Relaxed structures: AuMg on amorphous Al2O3

The learned potential PET-MAD made the oxide and the electrode by melting and quenching. DFT then relaxed the atoms toward forces of 0.1 eV/Å.

A periodic stack of oxide and electrode (Al58Au30Mg30O87), relaxed in r2SCAN:
205
Lattice="10.5 0 0 0 10.5 0 0 0 26.1856" pbc="T T T"
O 7.626 8.378 0.057
Al 10.068 3.186 0.404
O 1.865 5.826 0.586
O 7.036 5.796 0.64
Al 0.228 6.221 0.724
O 9.184 1.73 1.065
O 1.359 3.055 1.12
O 4.483 1.536 1.19
O 6.626 3.246 1.243
O 4.124 4.428 1.157
Al 7.391 1.633 1.33
O 2.442 9.276 1.334
O 9.913 4.765 1.374
O 6.725 0.008 1.533
Al 4.957 10.199 1.471
Al 10.02 0.225 1.553
Al 7.3 8.838 1.795
Al 4.991 3.056 1.9
Al 2.786 5.287 1.933
O 5.533 8.382 1.892
O 0.189 7.525 1.99
O 0.965 0.834 2.262
Al 7.034 5.793 2.422
Al 1.811 8.101 2.422
O 8.927 9.662 2.614
O 3.056 6.905 2.705
O 7.878 7.343 2.712
Al 1.421 2.618 2.865
Al 2.416 0.117 3.029
Al 9.598 4.49 3.09
Al 4.7 7.425 3.122
O 4.165 10.291 3.061
O 7.679 1.767 3.206
O 7.878 4.48 3.243
O 5.498 5.855 3.27
Al 9.497 7.601 3.342
O 2.243 4.333 3.37
O 10.36 3.03 3.641
O 5.372 3.182 3.612
O 1.576 9.215 3.818
O 9.964 5.933 3.939
Al 8.16 0.261 3.994
O 2.427 1.66 3.972
Al 7.19 3.158 4.296
Al 4.947 4.593 4.624
Al 4.999 10.009 4.618
O 6.718 10.102 4.608
O 4.698 8.253 4.668
O 9.784 0.404 4.842
O 9.956 8.064 5.019
Al 10.044 2.16 5.203
Al 2.382 4.75 5.163
Al 0.413 9.528 5.177
O 3.8 5.845 5.271
O 6.441 4.418 5.515
O 3.73 0.207 5.649
O 8.388 2.615 5.602
O 3.589 3.477 5.726
Al 10.121 6.315 5.671
Al 2.743 1.84 5.779
O 1.018 2.521 6.076
O 1.052 5.368 6.098
Al 4.466 7.263 6.114
O 8.765 5.989 6.682
O 1.236 9.711 6.669
Al 7.055 5.487 6.823
O 6.029 6.955 6.826
Al 3.017 9.864 7.075
O 3.43 8.135 7.21
Mg 7.788 2.287 7.532
Mg 4.57 3.283 7.665
Mg 1.034 3.792 7.703
Au 5.696 0.69 8.264
Mg 6.439 8.356 8.254
Au 2.845 1.306 8.54
Mg 0.491 10.142 8.498
Mg 9.062 6.157 8.734
Au 6.816 4.311 8.978
Mg 2.793 7.427 8.979
Au 9.545 3.562 9.487
Au 8.793 8.693 9.462
Au 8.942 0.954 9.655
Au 2.88 3.802 9.783
Au 0.907 5.706 9.908
Mg 4.874 5.622 10.267
Mg 5.245 2.528 10.475
Au 4.927 8.259 10.536
Mg 1.085 1.75 10.636
Au 2.399 9.74 10.664
Mg 6.714 10.337 10.743
Mg 7.56 7.363 11.567
Au 0.134 7.759 11.644
Au 6.814 4.63 11.81
Mg 8.421 2.494 11.948
Mg 9.572 10.155 11.89
Mg 2.765 7.067 11.976
Au 3.963 4.034 12.432
Mg 1.227 4.278 12.359
Mg 4.585 9.667 12.797
Au 5.797 1.673 12.934
Au 9.175 5.458 12.912
Au 5.308 6.717 13.138
Au 0.413 1.668 13.232
Mg 1.531 9.62 13.297
Au 7.359 9.724 13.46
Mg 3.059 1.936 13.989
Au 1.115 6.436 14.075
Mg 9.292 7.928 14.15
Au 8.925 3.105 14.673
Mg 6.904 4.996 14.654
Au 3.383 8.115 14.667
Mg 3.545 5.263 14.76
Au 1.194 3.718 15.166
Au 4.77 0.153 15.326
Mg 6.06 8.192 15.423
Mg 7.257 1.147 15.559
Mg 10.419 0.852 15.773
Au 5.176 3.024 15.777
Au 0.891 8.757 15.862
Au 8.536 9.271 16.351
Au 2.45 0.464 16.726
Mg 9.685 4.7 16.767
Au 1.694 5.945 16.93
Au 7.644 6.633 17.03
Mg 2.857 3.05 17.24
Au 4.637 5.819 17.151
Mg 3.148 8.305 17.52
Mg 6.722 4.08 17.669
Mg 10.107 7.697 17.888
O 2.599 3.533 19.1
Al 2.772 5.328 19.166
O 3.749 8.392 19.411
Al 8.804 4.071 19.576
O 7.005 4.518 19.597
O 6.852 9.738 19.673
O 8.305 2.207 19.802
O 9.591 7.924 19.799
O 6.264 7.311 20.047
Al 7.854 8.213 19.952
O 0.011 3.322 20.073
Al 5.308 8.876 20.051
O 1.707 6.58 20.184
Al 5.854 5.59 20.327
Al 7.263 0.874 20.358
O 0.821 1.032 20.38
Al 1.771 2.706 20.389
O 4.1 5.352 20.436
Al 9.745 1.719 20.77
Al 0.029 6.815 20.794
O 9.517 5.362 20.873
Al 2.916 7.784 20.877
O 5.868 1.394 21.163
O 8.736 0.275 21.327
O 2.915 1.566 21.446
Al 1.738 0.265 21.636
O 1.834 9 21.572
O 4.713 9.31 21.618
O 1.848 4.121 21.709
Al 0.058 4.188 21.806
O 7.847 8.184 21.832
Al 4.509 1.839 22.084
O 6.317 5.571 22.131
Al 3.353 4.98 22.219
O 10.019 2.563 22.328
O 3.412 6.88 22.318
O 4.608 3.57 22.456
O 0.205 7.135 22.599
Al 8.498 9.643 22.62
Al 6.769 7.145 22.758
Al 6.169 4.067 23.09
Al 5.361 9.747 23.148
O 0.945 0.02 23.231
Al 1.037 8.668 23.185
O 7.458 2.891 23.256
O 7.043 10.218 23.432
O 9.91 4.73 23.453
O 4.689 0.863 23.637
Al 9.567 6.379 23.828
O 5.519 8.015 23.758
O 9.591 8.944 23.829
Al 9.303 3.046 23.884
Al 7.341 1.318 24.112
O 3.286 5.293 24.064
Al 3.752 7.075 24.093
O 7.758 6.662 24.167
O 9.06 1.183 24.303
O 2.409 8.4 24.48
Al 0.21 0.679 24.731
O 5.887 4.371 24.828
O 0.433 2.581 25.051
O 3.642 2.863 25.284
O 1.915 0.644 25.546
Al 4.728 1.361 25.464
O 8.698 3.692 25.522
Al 4.199 4.715 25.465
O 10.029 6.973 25.488
Al 9.223 8.589 25.51
O 6.516 1.549 25.61
O 4.739 6.597 25.599
Al 6.498 7.051 25.583
Al 2.058 2.385 25.816
Al 2.724 9.597 25.818
O 4.433 10.055 25.903
Al 7.131 4.196 26.048
O 10.155 9.937 26.158

A periodic stack of oxide and electrode (Al58Au30Mg30O87), relaxed in r2SCAN:
205
Lattice="10.5 0 0 0 10.5 0 0 0 27.6651" pbc="T T T"
Al 0.301 0.856 0.1
O 6.355 3.581 0.089
O 9.07 4.561 0.153
O 3.621 4.423 0.336
O 6.304 6.04 0.342
Al 5.924 1.918 0.422
O 4.149 1.593 0.479
O 1.705 10.126 0.553
Al 3.542 10.382 0.602
O 1.144 6.121 0.719
Al 2.966 2.874 0.757
Al 1.061 8.077 0.832
Al 5.676 7.678 0.932
Al 7.442 4.811 0.995
O 9.725 8.216 1.05
Al 10.208 5.321 1.29
O 3.992 7.002 1.279
O 4.93 9.599 1.421
O 10.252 1.387 1.743
O 8.735 6.131 2.027
O 6.316 1.525 2.122
O 8.011 9.825 2.249
Al 8.444 8.024 2.445
O 2.497 2.663 2.474
O 0.34 4.235 2.544
O 6.586 7.754 2.469
O 1.746 7.96 2.523
Al 6.254 10.232 2.467
Al 0.718 2.509 2.733
O 7.383 4.169 2.671
Al 9.217 0.456 2.938
Al 3.237 6.958 2.895
O 2.782 5.323 3.366
Al 6.793 2.71 3.504
Al 8.173 5.577 3.67
O 10.223 9.714 3.744
Al 3.272 3.651 3.829
O 8.209 1.562 3.914
Al 0.793 8.326 3.968
Al 0.951 5.148 4.101
O 8.634 7.448 4.141
O 5.878 9.726 4.082
O 0.394 1.685 4.246
O 4.88 2.955 4.244
Al 5.986 7.803 4.222
O 4.124 7.678 4.309
O 6.514 6.018 4.485
O 9.621 4.979 4.594
O 0.965 6.792 4.834
O 1.804 3.773 4.981
O 1.767 9.305 5.073
Al 0.5 0.105 5.246
O 7.179 3.387 5.283
Al 8.369 1.73 5.735
Al 3.227 8.5 5.708
Al 0.813 2.554 5.796
Al 5.956 10.011 5.83
Al 6.61 5.017 5.938
Al 8.35 7.57 5.936
O 6.743 8.363 5.917
Al 5.463 2.628 6.008
O 6.617 1.13 6.125
O 9.473 0.359 6.183
O 1.647 1.116 6.323
O 4.225 9.857 6.299
O 9.661 2.985 6.383
Al 9.471 4.75 6.351
O 8.062 5.832 6.587
O 9.849 8.129 6.644
Al 0.813 7.073 6.76
O 5.392 4.259 6.852
O 4.139 2.06 7.021
O 2.548 7.468 6.953
Al 3.159 0.629 7.227
O 0.323 5.416 7.222
Mg 9.662 9.823 7.984
Mg 4.343 3.559 8.366
Mg 2.903 7.53 8.969
Mg 0.672 5.183 9.219
Au 2.082 10.164 9.197
Au 7.308 0.208 9.567
Au 0.308 7.91 9.871
Au 0.003 1.278 10.043
Mg 4.622 10.195 10.115
Au 3.159 5.03 10.166
Mg 8.178 2.733 10.366
Au 6.653 8.023 10.629
Au 5.313 2.765 10.739
Mg 2.45 2.338 10.939
Mg 8.911 6.318 11.312
Mg 8.928 9.497 11.31
Mg 5.566 5.485 11.446
Au 0.164 3.912 11.589
Au 3.893 7.84 11.659
Mg 1.443 9.796 11.96
Mg 1.579 6.327 12.119
Mg 6.611 0.856 12.293
Au 3.808 0.506 12.536
Au 9.332 1.582 12.65
Au 7.267 3.633 12.793
Au 10.245 8.018 13.277
Mg 6.195 8.144 13.316
Mg 4.674 3.019 13.559
Au 1.439 1.578 13.748
Au 9.277 5.355 13.831
Au 2.132 4.227 13.855
Au 4.388 5.997 13.974
Au 8.229 9.857 14.068
Mg 3.441 8.626 14.271
Au 5.517 10.462 14.684
Mg 7.972 2.105 15.079
Mg 6.739 5.099 15.124
Mg 0.058 10.365 15.298
Mg 1.232 6.384 15.365
Mg 8.556 7.647 15.636
Mg 3.165 0.886 15.713
Mg 0.584 2.994 15.97
Au 5.514 2.388 16.19
Mg 3.693 4.265 16.175
Au 5.817 8.032 16.364
Au 1.937 8.775 16.424
Au 9.531 5.34 16.619
Mg 6.967 10.336 16.985
Au 3.58 6.704 17.292
Au 7.409 3.887 17.532
Au 9.155 1.289 17.581
Au 1.531 4.821 17.722
Au 1.28 0.561 17.901
Au 3.746 1.684 18.355
Mg 3.723 9.383 18.383
Mg 6.376 6.336 18.477
Mg 9.739 3.59 18.866
Au 4.304 4.539 19.038
Mg 6.066 2.54 19.323
Mg 2.046 3.237 19.814
Al 10.237 0.744 20.03
O 3.484 8.619 20.222
O 6.468 7.204 20.368
O 0.175 2.569 20.528
O 0.478 9.555 20.55
O 1.702 5.103 20.823
Al 4.821 7.685 20.986
O 6.193 2.945 21.211
O 9.496 7.111 21.196
Al 2.045 9.068 21.167
O 9.078 0.317 21.36
Al 5.606 4.635 21.41
Al 0.484 6.173 21.442
O 4.401 6.076 21.619
Al 7.722 6.889 21.592
Al 9.555 9.073 21.678
Al 3.056 4.894 22
O 1.619 7.5 21.997
Al 0.454 3.102 22.206
O 5.108 8.88 22.294
O 2.233 3.174 22.357
O 6.9 0.53 22.47
O 7.064 5.416 22.458
O 7.918 8.414 22.505
O 2.4 10.179 22.57
Al 6.01 2.003 22.666
O 10.448 4.824 22.68
Al 8.556 1.122 23.002
O 4.554 3.942 22.969
Al 6.638 9.445 23.102
O 10.307 1.746 23.173
O 10.38 9.379 23.224
O 4.491 1.212 23.296
Al 4.061 9.862 23.393
Al 3.318 2.483 23.601
O 7.407 2.728 23.606
Al 0.992 0.291 23.692
O 2.806 5.667 23.66
Al 2.142 7.265 23.66
Al 7.24 4.45 24.021
Al 10.39 5.351 24.36
O 0.544 6.992 24.44
O 3.145 8.515 24.385
O 1.99 1.548 24.529
O 8.447 0.208 24.551
Al 4.149 4.954 24.64
O 5.667 9.603 24.582
Al 10.205 8.604 24.797
O 8.752 4.832 24.93
O 3.348 3.442 25.181
O 5.892 4.739 25.188
O 0.996 9.775 25.366
O 0.595 4.194 25.555
Al 1.771 2.849 25.71
O 9.041 7.996 25.867
Al 2.529 9.075 25.956
Al 8.372 0.88 26.122
O 3.997 5.972 26.186
Al 9.457 3.859 26.265
Al 5.782 9.805 26.296
O 9.487 2.167 26.478
O 3.996 9.85 26.627
O 6.64 0.854 26.809
Al 5.3 4.919 26.985
O 2.15 7.805 27.084
Al 8.629 8.74 27.33
O 9.316 10.376 27.274
O 1.57 2.278 27.405
O 6.744 8.668 27.372
Al 2.905 6.163 27.631

A periodic stack of oxide and electrode (Al58Au30Mg30O87), relaxed in r2SCAN:
205
Lattice="10.5 0 0 0 10.5 0 0 0 27.3717" pbc="T T T"
O 5.919 0.025 0.13
O 6.771 4.138 0.1
O 10.198 7.54 0.068
Al 5.794 8.807 0.186
Al 5.085 4.227 0.348
O 0.44 1.828 0.518
O 7.512 8.309 0.625
Al 0.611 3.603 0.737
Al 2.477 5.496 0.844
Al 5.752 1.491 0.962
O 4.381 8.494 1.147
O 0.543 9.718 1.12
Al 7.899 3.707 1.323
O 7.452 1.942 1.618
O 2.22 3.852 1.572
O 9.636 4.077 1.603
O 1.726 6.771 1.82
Al 0.342 7.996 1.805
Al 0.887 0.765 1.908
O 4.755 4.377 2.146
Al 7.722 7.973 2.368
O 4.806 1.722 2.479
O 9.276 7.112 2.523
O 7.559 4.852 2.623
O 6.152 7.167 2.649
O 2.388 1.253 2.654
Al 3.408 3.055 2.656
Al 8.232 0.88 2.825
Al 4.562 8.005 2.771
O 10.015 0.928 2.989
Al 5.946 5.409 3.011
Al 9.329 5.325 3.13
O 7.714 9.655 3.087
Al 3.852 0.562 3.408
O 3.662 6.76 3.637
O 0.585 5.283 3.686
Al 1.829 6.655 3.677
O 0.947 8.262 3.669
O 4.47 9.446 3.852
O 2.935 3.642 4.352
O 8.121 1.557 4.453
O 5.785 5.521 4.741
Al 10.087 1.14 4.785
O 8.664 5.015 4.881
Al 7.788 9.378 4.919
O 3.825 1.273 4.985
Al 1.283 4.264 4.996
O 7.628 7.688 5.03
O 0.062 2.835 5.06
Al 0.437 9.073 5.169
O 1.165 0.231 5.345
O 9.393 9.964 5.276
O 2.239 6.035 5.45
Al 4.158 6.163 5.422
Al 7.333 6.058 5.519
Al 4.88 9.352 5.671
O 6.484 10.32 5.747
Al 3.931 2.97 5.765
Al 7.083 1.632 5.868
O 5.747 2.767 5.995
Al 9.379 3.828 6.026
Al 2.623 0.728 6.225
O 4.697 7.666 6.204
O 0.316 4.8 6.524
O 0.451 7.963 6.495
O 4.258 4.713 6.636
O 3.58 9.872 6.72
O 8.336 2.589 6.866
Al 1.142 6.359 6.905
O 2.75 2.33 6.966
O 7.152 5.368 7.131
Al 5.907 4.088 7.227
Mg 3.607 8.398 8.053
Mg 0.106 8.818 8.31
Mg 3.903 5.304 8.748
Mg 2.96 2.341 8.922
Mg 8.227 2.296 8.913
Mg 7.35 5.682 9.146
Au 1.724 6.653 9.234
Au 4.956 0.417 9.512
Au 5.664 3.222 9.512
Au 2.077 10.261 9.583
Mg 7.095 8.81 9.921
Au 9.413 7.232 10.117
Au 9.245 0.236 10.303
Au 0.792 2.139 10.727
Au 5.339 6.72 10.732
Au 2.735 4.2 10.945
Mg 0.074 4.862 10.873
Mg 1.107 8.372 11.249
Mg 4.085 9.076 11.242
Au 7.85 3.837 11.267
Mg 6.612 1.054 11.448
Mg 3.18 1.623 12.011
Mg 7.84 6.38 12.25
Au 2.95 6.683 12.308
Mg 5.17 4.503 12.378
Mg 8.869 9.16 12.416
Mg 9.297 1.962 12.605
Au 0.798 0.04 12.854
Au 9.642 4.562 13.468
Au 0.216 7.245 13.512
Au 4.8 10.387 13.501
Au 6.617 2.435 13.704
Mg 5.359 7.583 13.68
Mg 1.862 4.918 14.085
Mg 2.543 8.779 14.124
Au 3.833 3.049 14.284
Au 7.913 7.996 14.594
Au 6.843 5.315 14.776
Mg 1.607 1.625 14.893
Mg 6.914 0.065 15.198
Mg 10.203 9.352 15.229
Mg 8.511 3.077 15.449
Mg 9.563 6.149 15.964
Au 4.202 6.057 16.098
Au 4.6 8.89 16.056
Au 0.402 3.815 16.221
Mg 5.737 3.376 16.324
Au 4.181 1.195 16.477
Au 10.084 1.178 16.686
Au 1.946 9.978 16.703
Mg 2.876 3.515 16.922
Mg 6.631 7.152 16.901
Au 8.214 9.475 17.33
Au 7.445 1.667 17.593
Au 7.761 4.682 17.581
Au 0.121 8.021 17.618
Au 1.728 5.757 17.721
Mg 3.141 7.879 18.026
Mg 5.704 10.232 18.279
Mg 10.267 4.084 18.998
Al 7.442 4.011 19.966
O 3.159 7.934 20.012
O 8.946 3.17 20.25
Al 1.789 6.674 20.247
O 5.183 10.354 20.197
O 0.927 5.081 20.467
O 0.291 7.682 20.716
O 5.978 2.925 20.782
O 0.78 2.359 20.934
Al 3.917 9.277 20.884
O 2.396 10.275 20.946
O 7.709 5.624 21.019
Al 6.125 1.101 21.089
O 10.117 0.072 21.161
Al 9.003 6.962 21.209
Al 0.849 9.336 21.176
Al 9.533 1.897 21.313
O 3.117 2.917 21.297
O 8.122 8.404 21.439
O 7.83 0.945 21.453
Al 1.534 3.867 21.494
Al 2.118 1.39 21.559
Al 4.661 3.627 21.76
O 4.857 5.393 21.816
Al 8.618 9.943 21.925
O 2.345 6.609 22.188
Al 6.589 5.497 22.412
O 4.366 8.654 22.512
O 5.377 0.816 22.694
O 9.698 6.452 22.767
Al 4.1 6.798 22.809
O 0.91 8.918 22.925
O 9.695 2.552 23.038
O 7 3.972 23.146
Al 0.873 7.15 23.05
O 1.569 1.074 23.225
O 1.601 3.963 23.279
O 6.096 6.798 23.489
O 4.494 3.34 23.559
O 9.115 10.167 23.636
Al 4.837 9.896 23.937
Al 5.622 2.015 24.011
Al 8.339 3.228 23.979
Al 0.408 10.309 24.008
Al 0.806 2.494 24.096
Al 3.085 4.175 24.299
O 3.645 5.916 24.452
Al 9.363 6.068 24.477
O 6.582 9.507 24.536
O 7.332 1.806 24.638
O 0.548 6.616 24.762
Al 6.694 7.744 24.803
Al 7.989 0.141 24.925
O 9.11 4.45 24.947
O 4.56 0.962 24.983
O 3.815 8.829 25.033
O 0.068 1.341 25.214
O 8.361 7.371 25.313
O 2.456 2.951 25.417
O 0.848 9.464 25.537
Al 3.987 6.922 25.935
Al 2.501 9.25 26.109
Al 3.463 1.677 26.176
O 5.655 7.528 26.234
O 8.921 10.11 26.384
Al 0.868 6.706 26.452
O 2.428 7.505 26.641
Al 0.319 0.352 26.687
O 2.474 0.373 26.807
Al 8.81 8.38 26.787
O 1.085 5.08 27.125
O 3.956 5.486 27.184
O 4.597 2.539 27.323

A periodic stack of oxide and electrode (Al58Au30Mg30O87), relaxed in r2SCAN:
205
Lattice="10.5 0 0 0 10.5 0 0 0 28.0155" pbc="T T T"
Al 3.436 1.529 0.177
O 4.294 3.087 0.166
Al 8.991 5.514 0.324
O 5.392 7.811 0.284
Al 1.812 5.715 0.427
O 4.799 0.225 0.488
O 8.454 3.799 0.54
Al 4.153 9.086 0.557
Al 9.496 9.847 0.641
Al 5.945 3.443 0.68
Al 6.54 0.25 0.805
O 6.873 1.957 0.883
O 0.134 5.344 0.897
O 7.897 6.629 0.917
O 9.584 1.048 0.968
O 2.014 7.348 1.092
O 0.879 9.7 1.162
Al 6.298 6.682 1.424
Al 0.949 1.057 1.511
O 5.477 5.043 1.56
Al 8.626 2.367 1.667
O 2.758 1.572 2.014
O 2.287 4.81 1.987
O 9.158 8.872 2.033
O 3.711 9.155 2.281
O 0.023 2.802 2.378
Al 0.546 4.501 2.471
O 6.538 9.978 2.473
Al 3.95 5.011 2.58
Al 2.613 7.813 2.695
O 6.581 7.405 3.053
Al 7.765 8.768 3.083
O 7.877 2.236 3.232
O 3.928 6.684 3.174
Al 10.486 9.269 3.196
O 0.534 0.44 3.284
Al 4.917 9.983 3.322
Al 3.376 2.254 3.527
O 4.849 1.19 3.793
O 4.245 3.813 3.803
O 1.303 8.176 3.838
O 10.242 4.991 3.894
Al 0.276 2.003 3.99
Al 6.6 1.726 4.278
Al 5.288 7.223 4.274
O 1.851 2.771 4.429
O 9.046 8.968 4.353
O 4.946 8.892 4.697
O 7.154 0.347 5.271
O 5.533 5.899 5.349
O 9.823 1.692 5.402
O 2.107 5.905 5.373
O 6.296 2.977 5.472
Al 9.766 5.221 5.541
Al 1.274 7.406 5.549
Al 4.978 4.2 5.635
Al 2.022 4.199 5.68
O 10.059 6.947 5.904
Al 8.905 8.284 5.977
O 7.226 7.818 6.059
Al 8.57 0.68 6.21
O 8.169 4.901 6.222
Mg 5.958 9.508 6.324
O 3.497 3.597 6.383
O 0.367 4.04 6.43
Al 6.84 6.163 6.756
Al 7.245 3.476 6.909
O 1.528 8.58 6.854
O 9.425 9.748 6.883
Al 10.26 2.487 6.954
O 5.888 4.556 7.343
O 8.476 2.199 7.379
O 0.675 1.234 7.712
Al 0.591 9.883 7.749
Mg 3.689 2.708 8.174
Au 5.479 0.644 8.301
Mg 2.385 7.66 8.574
Mg 5.173 5.373 9.068
Au 7.603 6.408 9.244
Au 2.47 4.955 9.309
Mg 7.812 1.421 9.407
Mg 6.646 8.948 9.493
Mg 0.884 1.553 9.691
Mg 3.633 10.468 10.132
Au 5.624 2.751 10.198
Au 1.012 9.441 10.153
Au 4.429 7.76 10.417
Au 2.866 2.703 11.021
Mg 7.83 4.295 10.957
Au 8.714 9.902 11.018
Au 1.39 6.838 11.238
Mg 9.275 7.235 11.247
Mg 0.605 4.289 11.38
Au 9.406 2.167 11.473
Mg 3.562 5.376 11.63
Mg 6.295 6.781 12.221
Au 4.165 0.85 12.66
Mg 1.381 0.942 12.716
Au 5.683 4.075 12.698
Mg 6.604 10.209 12.674
Mg 3.225 8.521 12.766
Au 0.416 8.863 12.907
Au 8.645 5.736 13.454
Au 9.236 0.442 13.723
Mg 7.762 2.791 13.845
Mg 3.138 3.332 13.816
Mg 0.947 6.277 13.872
Au 0.092 3.541 13.958
Au 3.826 5.971 14.175
Au 5.561 8.263 14.458
Mg 8.438 8.283 14.511
Mg 6.373 5.383 15.079
Au 3.492 10.094 15.094
Au 1.624 1.676 15.349
Au 7.015 0.183 15.438
Mg 0.832 9.469 15.522
Au 8.972 4.624 16.134
Mg 9.205 1.607 16.326
Au 6.801 2.919 16.424
Mg 1.256 4.382 16.386
Mg 3.071 7.178 16.427
Au 0.262 6.868 16.529
Au 4.029 4.305 16.598
Mg 4.673 1.361 16.985
Mg 6.057 8.891 17.197
Au 8.998 9.165 17.191
Au 5.685 6.305 17.504
Au 0.606 0.565 17.824
Au 3.385 9.495 17.824
Mg 8.309 6.505 17.934
Au 2.45 2.614 18.039
Mg 0.874 8.552 18.655
Mg 2.549 0.592 19.702
O 8.808 5.939 19.773
Al 9.553 4.577 20.623
O 0.301 8.299 20.581
O 10.445 3.041 20.757
Al 9.556 7.109 20.849
O 8.594 0.641 21.067
O 2.131 1.36 21.458
Al 1.62 3.05 21.478
O 2.789 4.437 21.47
O 0.113 5.722 21.467
O 5.984 5.921 21.546
Al 9.089 2.166 21.608
O 8.175 3.796 21.558
O 8.211 8.049 21.713
Al 4.361 5.182 21.913
Al 8.57 9.81 22.134
Al 0.96 8.679 22.153
O 2.566 9.354 22.293
O 3.431 6.589 22.446
Al 6.743 7.289 22.45
Al 6.942 4.674 22.463
Al 1.688 5.673 22.504
Al 2.902 0.596 22.842
O 5.393 3.892 22.888
O 10.209 9.667 22.939
O 1.084 3.752 23.1
O 5.543 8.389 23.103
O 1.036 7.256 23.209
Al 3.721 8.207 23.186
O 9.293 2.089 23.374
O 7.468 10.231 23.453
O 3.267 2.193 23.579
O 7.471 6.028 23.589
O 4.079 10.293 23.915
Al 4.91 2.651 24.151
Al 5.839 10.013 24.153
Al 10.111 3.399 24.41
Al 8.064 1.281 24.526
O 6.204 1.497 24.541
Al 2.372 3.592 24.465
O 9.924 5.233 24.537
O 2.155 5.452 24.596
Al 10.305 9.553 24.705
Al 0.607 6.575 24.85
O 3.198 8.065 24.885
O 9.721 7.814 24.975
Al 8.505 6.374 25.074
O 4.023 3.674 25.299
O 1.323 10.282 25.259
O 1.053 2.762 25.391
O 8.615 2.78 25.544
O 8.934 10.418 25.459
Al 3.488 9.751 25.677
Al 3.023 6.521 25.847
O 5.356 9.316 25.819
O 7.42 7.65 25.946
O 4.821 6.252 26.065
Al 1.628 1.289 26.187
O 3.379 0.972 26.349
O 1.331 7.008 26.541
Al 5.742 7.692 26.461
Al 8.446 8.996 26.473
O 8.627 5.408 26.61
Al 7.966 3.781 26.781
Al 4.503 4.459 26.78
O 6.259 4.058 27.04
O 2.978 5.256 27.267
O 10.024 8.815 27.314
O 2.937 9.038 27.322
Al 1.269 8.47 27.801
O 1.576 1.561 27.914
O 7.738 9.837 27.903
